Relaxed surfaces of YF3 (Pm-3m)

Miller indices refer to the conventional cell with roughly a = 4.3 Å. A slab's termination, or an adsorbate's site, needn't be the most stable one. Unless it was free, the lattice is the bulk crystal's, which may come from another functional.

A (100) slab (24 F and 8 Y atoms), relaxed in r2SCAN+rVV10:
32
Lattice="6.1428 0 0 0 6.1428 0 0 0 32.6745" pbc="T T F"
F 0 0 7.588
Y 0 0 9.58
F 1.566 1.566 9.765
F 4.576 1.566 9.765
F 1.566 4.576 9.765
F 4.576 4.576 9.765
Y 3.071 3.071 10.018
F 0 0 11.874
F 3.071 3.071 12.108
Y 0 0 14.016
F 1.538 1.538 14.16
F 4.604 1.538 14.16
F 1.538 4.604 14.16
F 4.604 4.604 14.16
Y 3.071 3.071 14.309
F 0 0 16.219
F 3.071 3.071 16.455
Y 0 0 18.366
F 1.533 1.533 18.515
F 4.61 1.533 18.515
F 1.533 4.61 18.515
F 4.61 4.61 18.515
Y 3.071 3.071 18.658
F 0 0 20.567
F 3.071 3.071 20.8
Y 0 0 22.656
F 1.505 1.505 22.91
F 4.638 1.505 22.91
F 1.505 4.638 22.91
F 4.638 4.638 22.91
Y 3.071 3.071 23.095
F 3.071 3.071 25.087

A (100) slab (12 F and 4 Y atoms), relaxed in r2SCAN+rVV10 with the first 8 atoms held:
16
Lattice="4.3436 0 0 0 4.3436 0 0 0 30.5026" pbc="T T F"
Y 0 0 11.994
F 2.172 0 11.994
F 0 2.172 11.994
F 0 0 14.165
Y 0 0 16.337
F 2.172 0 16.337
F 0 2.172 16.337
F 0 0 18.509
F 2.172 0 7.489
F 0 2.172 7.489
Y 0 0 7.642
F 0 0 9.71
F 2.172 0 20.571
F 0 2.172 20.571
Y 0 0 20.774
F 0 0 22.87

A (110) slab (15 F and 5 Y atoms), relaxed in r2SCAN+rVV10:
20
Lattice="4.3436 0 0 0 6.1428 0 0 0 30.657" pbc="T T F"
F 0 3.318 7.292
Y 0 3.212 9.26
F 2.172 3.186 9.524
F 0 1.504 10.582
F 0 4.857 10.649
Y 0 0.152 12.262
F 2.172 0.163 12.334
F 0 1.722 13.762
F 0 4.742 13.781
Y 0 3.223 15.328
F 2.172 3.21 15.328
F 0 1.722 16.895
F 0 4.742 16.876
F 2.172 0.163 18.323
Y 0 0.152 18.395
F 0 4.857 20.008
F 0 1.504 20.075
F 2.172 3.186 21.133
Y 0 3.212 21.397
F 0 3.318 23.365

A (211) slab (21 F and 7 Y atoms), relaxed in r2SCAN+rVV10 with the first 12 atoms held:
28
Lattice="6.1428 0 0 0 7.5234 0 0 0 28.5995" pbc="T T F"
Y 3.071 0 12.083
F 0 3.762 12.083
F 1.536 6.269 12.97
F 4.607 6.269 12.97
F 3.071 1.254 13.856
Y 0 5.016 13.856
F 1.536 3.762 14.743
F 4.607 3.762 14.743
Y 3.071 2.508 15.63
F 0 6.269 15.63
F 1.536 1.254 16.516
F 4.607 1.254 16.516
F 3.493 5.48 7.129
F 4.52 2.603 8.829
Y 3.512 4.59 8.891
F 1.737 3.398 9.272
F 5.445 4.706 9.825
Y 6.126 2.624 10.298
F 3.007 6.11 10.388
F 1.51 1.237 11.118
F 4.658 1.283 11.27
Y 6.141 0.095 17.49
F 3.087 3.628 17.519
F 1.432 6.189 18.441
F 4.65 6.246 18.443
F 0.028 1.412 19.016
Y 3.061 5.037 19.091
F 3.075 4.466 20.971
